Relaxed structures: R32 Ni3Se2(10-11) on R-3m Ba3V2O8(0001)

5 cells of Ni3Se2(10-11) on 3 of Ba3V2O8(0001), with [10-1-2] along [1-210]; the film is strained by +0.3% and −2.4% in the plane and +1.2% along its normal. The learned potential PET-MAD placed the film on the substrate, for up to three pairs of terminations. DFT then relaxed up to 6 Å on each side of the interface, with the rest of the substrate held and the rest of the film rigid, and the same atoms of each slab alone.

The interface (27 Ba, 45 Ni, 72 O, 30 Se and 18 V atoms), relaxed in r2SCAN+rVV10:
192
Lattice="5.7508 0 0 -2.8754 14.9409 0 0 0 48" pbc="T T F"
Ba 2.881 4.979 7.452
Ba 0.006 9.959 7.452
Ba -2.87 14.939 7.452
O 2.853 0.064 7.901
O 4.268 2.442 7.911
O 1.503 2.477 7.915
O -0.022 5.044 7.901
O 1.392 7.423 7.911
O -1.373 7.457 7.915
O 2.853 10.025 7.901
O -1.483 12.403 7.911
O 1.503 12.437 7.915
V 2.876 1.658 8.502
V 0.001 6.638 8.502
V 2.876 11.618 8.502
O 2.874 4.974 9.919
O -0.001 9.954 9.919
O 2.874 14.935 9.919
Ba 0.001 3.327 9.992
Ba 2.877 8.307 9.992
Ba 0.001 13.287 9.992
O 2.877 1.642 10.214
O 0.001 6.622 10.214
O 2.877 11.602 10.214
V 0 0 11.629
V 2.875 4.98 11.629
V 0 9.961 11.629
O 0 1.615 12.196
O 1.476 4.173 12.196
O 4.274 4.173 12.196
O 2.875 6.596 12.196
O -1.399 9.153 12.196
O 1.399 9.153 12.196
O 0 11.576 12.196
O -1.476 14.133 12.196
O 1.476 14.133 12.196
Ba 2.875 1.66 12.77
Ba 0 6.64 12.77
Ba 2.875 11.621 12.77
Ba 0 3.32 14.402
Ba 2.875 8.3 14.402
Ba 0 13.281 14.402
O 1.399 0.808 14.976
O 4.352 0.808 14.976
O 2.875 3.365 14.976
O 1.476 5.788 14.976
O 4.274 5.788 14.976
O 0 8.345 14.976
O -1.399 10.768 14.976
O 1.399 10.768 14.976
O 2.875 13.325 14.976
V 0 0 15.559
V 2.875 4.98 15.559
V 0 9.961 15.559
O 0 3.32 17.004
O 2.875 8.3 17.004
O 0 13.281 17.004
Ba 2.875 1.66 17.134
Ba 0 6.64 17.134
Ba 2.875 11.621 17.134
O 0 0 17.263
O 2.875 4.98 17.263
O 0 9.961 17.263
V 0 3.32 18.708
V 2.875 8.3 18.708
V 0 13.281 18.708
O 1.399 2.512 19.291
O 4.352 2.512 19.291
O 0 4.936 19.291
O 1.476 7.493 19.291
O 4.275 7.493 19.291
O 2.875 9.916 19.291
O -1.399 12.473 19.291
O 1.399 12.473 19.291
O 0 14.896 19.291
Ba 0 0 19.866
Ba 2.875 4.98 19.866
Ba 0 9.961 19.866
Ba 2.875 1.66 21.497
Ba 0 6.64 21.497
Ba 2.875 11.621 21.497
O 0 1.705 22.071
O 1.399 4.128 22.071
O 4.352 4.128 22.071
O 2.875 6.685 22.071
O -1.476 9.108 22.071
O 1.476 9.108 22.071
O 0 11.665 22.071
O -1.399 14.089 22.071
O 1.399 14.089 22.071
V -0.002 3.321 22.638
V 2.876 8.3 22.642
V 0.001 13.281 22.635
O 2.692 1.623 24.094
O -0.065 6.637 24.093
O 3.131 11.519 24.097
Ba 0.076 0.051 24.281
O -0.04 3.309 24.342
Ba 2.884 5.012 24.273
O 2.891 8.279 24.349
Ba -0.065 9.958 24.273
O 0.015 13.274 24.338
V 2.824 1.673 25.802
V -0.021 6.65 25.805
V 2.958 11.603 25.797
O 4.214 0.827 26.328
O 1.495 10.874 26.291
O 2.932 13.22 26.334
O 2.946 3.283 26.355
O 1.347 5.808 26.37
O 4.332 5.897 26.441
O 0.068 8.25 26.394
O 1.442 0.96 26.494
O -1.5 10.779 26.553
Ba -0.092 3.351 26.816
Ba 2.824 8.304 26.838
Ba 0.167 13.266 26.788
Se 4.486 1.355 29.688
Se 1.626 4.325 29.706
Se -1.262 7.312 29.719
Se 1.585 10.333 29.674
Se -1.329 13.314 29.784
Ni 3.75 5.144 29.94
Ni -2.012 11.105 29.9
Ni 0.882 2.138 29.979
Ni 0.84 8.173 29.965
Ni 0.81 14.176 30.041
Ni 3.068 2.839 30.841
Ni 0.189 5.825 30.832
Ni 3.039 8.818 30.821
Ni 0.165 11.819 30.838
Ni -2.734 14.811 30.896
Ni 5.153 2.035 31.943
Ni 2.28 5.014 31.932
Ni -0.612 8.002 31.94
Se -1.235 10.27 31.948
Ni 2.273 10.987 31.913
Se 1.661 1.309 31.999
Se 4.535 4.298 31.966
Se 1.652 7.284 31.964
Se 1.638 13.244 31.999
Ni -0.63 13.979 31.984
Se 4.352 1.3 34.009
Se 1.479 4.291 34.007
Ni 3.696 5.021 34.046
Se -1.4 7.274 34.01
Ni 0.818 8.008 34.045
Se 1.475 10.261 34
Ni -2.06 10.99 34.042
Se -1.411 13.239 34.029
Ni 0.817 2.04 34.058
Ni 0.814 13.984 34.061
Ni 2.964 2.822 35.1
Ni 0.088 5.81 35.1
Ni 2.964 8.799 35.1
Ni 0.089 11.787 35.1
Ni -2.787 14.775 35.1
Se 1.59 1.296 36.186
Ni 5.118 2.037 36.153
Se 4.466 4.285 36.186
Ni 2.243 5.025 36.153
Se 1.591 7.273 36.186
Ni -0.633 8.014 36.153
Se -1.285 10.261 36.186
Ni 2.243 11.002 36.153
Se 1.59 13.249 36.186
Ni -0.633 13.99 36.153
Se 4.294 1.313 38.223
Se 1.418 4.302 38.223
Se 4.294 7.29 38.223
Se 1.418 10.278 38.223
Se -1.457 13.266 38.223
Ni 0.83 2.015 38.25
Ni 3.705 5.003 38.25
Ni 0.83 7.992 38.25
Ni -2.045 10.98 38.25
Ni 0.83 13.968 38.25
Ni 2.899 2.864 39.355
Ni 0.024 5.852 39.355
Ni 2.899 8.841 39.355
Ni 0.024 11.829 39.355
Ni -2.852 14.817 39.355
Ni 5.106 2.209 40.208
Ni 2.231 5.197 40.208
Ni -0.644 8.185 40.208
Ni 2.231 11.173 40.208
Ni -0.644 14.162 40.208
Se 1.47 1.365 40.521
Se 4.346 4.353 40.521
Se 1.47 7.341 40.521
Se -1.405 10.33 40.521
Se 1.47 13.318 40.521

The strained slab of R32 Ni3Se2(10-11) alone (45 Ni and 30 Se atoms), relaxed in r2SCAN+rVV10:
75
Lattice="5.7508 0 0 -2.8754 14.9409 0 0 0 24" pbc="T T F"
Se 4.496 1.361 6.597
Se 1.621 4.35 6.597
Se -1.255 7.338 6.597
Se 1.621 10.326 6.597
Se -1.255 13.314 6.597
Ni 0.869 2.189 6.882
Ni 3.744 5.177 6.882
Ni 0.868 8.165 6.882
Ni -2.007 11.153 6.882
Ni 0.868 14.142 6.882
Ni 3.065 2.853 7.746
Ni 0.189 5.841 7.746
Ni 3.065 8.829 7.746
Ni 0.19 11.818 7.746
Ni -2.686 14.806 7.746
Ni 5.158 2.027 8.841
Ni 2.283 5.016 8.841
Ni -0.593 8.004 8.841
Ni 2.283 10.992 8.841
Ni -0.593 13.98 8.841
Se 1.673 1.308 8.878
Se 4.548 4.296 8.878
Se 1.673 7.284 8.878
Se -1.202 10.272 8.878
Se 1.673 13.26 8.878
Se 4.373 1.294 10.913
Se 1.497 4.282 10.913
Se -1.378 7.27 10.913
Se 1.498 10.258 10.913
Se -1.378 13.246 10.913
Ni 0.84 2.029 10.952
Ni 3.715 5.018 10.952
Ni 0.84 8.006 10.952
Ni -2.036 10.994 10.952
Ni 0.839 13.982 10.952
Ni 2.991 2.82 12.002
Ni 0.115 5.809 12.002
Ni 2.991 8.797 12.002
Ni 0.115 11.785 12.002
Ni -2.76 14.773 12.002
Se 1.617 1.294 13.088
Ni 5.145 2.035 13.055
Se 4.493 4.283 13.088
Ni 2.27 5.024 13.055
Se 1.617 7.271 13.088
Ni -0.606 8.012 13.055
Se -1.258 10.259 13.088
Ni 2.27 11 13.055
Se 1.617 13.247 13.088
Ni -0.606 13.988 13.055
Se 4.32 1.312 15.126
Se 1.445 4.3 15.126
Se 4.32 7.288 15.126
Se 1.445 10.276 15.126
Se -1.43 13.264 15.126
Ni 0.857 2.013 15.153
Ni 3.732 5.002 15.153
Ni 0.857 7.99 15.153
Ni -2.019 10.978 15.153
Ni 0.857 13.966 15.153
Ni 2.926 2.862 16.257
Ni 0.051 5.85 16.257
Ni 2.926 8.839 16.257
Ni 0.051 11.827 16.257
Ni -2.825 14.815 16.257
Ni 5.133 2.207 17.11
Ni 2.258 5.195 17.11
Ni -0.618 8.183 17.11
Ni 2.258 11.172 17.11
Ni -0.618 14.16 17.11
Se 1.497 1.363 17.423
Se 4.373 4.351 17.423
Se 1.497 7.34 17.423
Se -1.378 10.328 17.423
Se 1.497 13.316 17.423
